Relaxed surfaces of ZrSn (Cmcm)

Miller indices refer to the conventional cell with roughly a = 4.0 Å, b = 10.9 Å, c = 4.2 Å. A slab's termination, or an adsorbate's site, needn't be the most stable one. Unless it was free, the lattice is the bulk crystal's, which may come from another functional.

A (010) slab (6 Sn and 6 Zr atoms), relaxed in r2SCAN:
12
Lattice="4.0895 0 0 0 4.2158 0 0 0 28.5443" pbc="T T F"
Sn 2.045 3.162 7.487
Zr 0 1.054 7.724
Sn 2.045 1.054 9.972
Zr 0 3.162 10.224
Zr 2.045 1.054 12.909
Sn 0 3.162 13.16
Sn 0 1.054 15.384
Zr 2.045 3.162 15.636
Zr 0 1.054 18.32
Sn 2.045 3.162 18.573
Zr 0 3.162 20.821
Sn 2.045 1.054 21.058

A (111) slab (12 Sn and 12 Zr atoms), relaxed in r2SCAN:
24
Lattice="5.7434 0 0 -1.4559 5.6901 0 0 0 30.0075" pbc="T T F"
Sn 0.313 5.568 7.322
Zr 1.418 2.723 7.926
Sn 4.2 3.402 8.008
Zr 4.485 0.451 8.383
Zr -0.134 5.277 10.337
Sn 0.189 2.336 10.451
Zr 2.973 3.015 10.956
Sn 3.996 0.226 11.235
Sn -1.139 4.876 13.116
Zr -0.126 2.093 13.354
Sn 2.602 2.823 13.933
Zr 1.54 5.589 13.974
Zr 4.123 4.677 16.033
Sn 4.517 1.753 16.074
Zr 1.501 2.483 16.653
Sn 1.059 5.39 16.892
Sn 3.123 4.35 18.773
Zr 4.146 1.561 19.052
Sn 1.187 2.24 19.557
Zr 0.054 4.99 19.67
Zr 2.634 4.125 21.624
Sn 2.92 1.174 21.999
Zr -0.043 1.853 22.082
Sn -0.394 4.698 22.686

A (101) slab (16 Sn and 16 Zr atoms), relaxed in r2SCAN:
32
Lattice="5.8734 0 0 0 10.7342 0 0 0 25.2737" pbc="T T F"
Sn 0.541 0.961 7.332
Sn 3.477 4.406 7.332
Zr 3.575 1.559 7.824
Zr 0.638 3.808 7.824
Sn 5.112 6.464 8.606
Sn 2.175 9.638 8.606
Zr 2.164 6.702 9.065
Zr 5.1 9.399 9.065
Zr 0.74 1.404 10.372
Zr 3.677 3.963 10.372
Sn 3.666 1.043 10.617
Sn 0.729 4.324 10.617
Zr 5.169 6.793 11.725
Zr 2.232 9.308 11.725
Sn 2.251 6.448 11.964
Sn 5.188 9.653 11.964
Sn 0.864 1.081 13.31
Sn 3.801 4.286 13.31
Zr 3.82 1.426 13.548
Zr 0.883 3.941 13.548
Sn 5.323 6.41 14.656
Sn 2.386 9.691 14.656
Zr 2.375 6.771 14.902
Zr 5.312 9.33 14.902
Zr 0.952 1.335 16.208
Zr 3.888 4.032 16.208
Sn 3.877 1.097 16.668
Sn 0.94 4.27 16.668
Zr 5.414 6.926 17.45
Zr 2.477 9.175 17.45
Sn 2.575 6.328 17.942
Sn 5.511 9.774 17.942
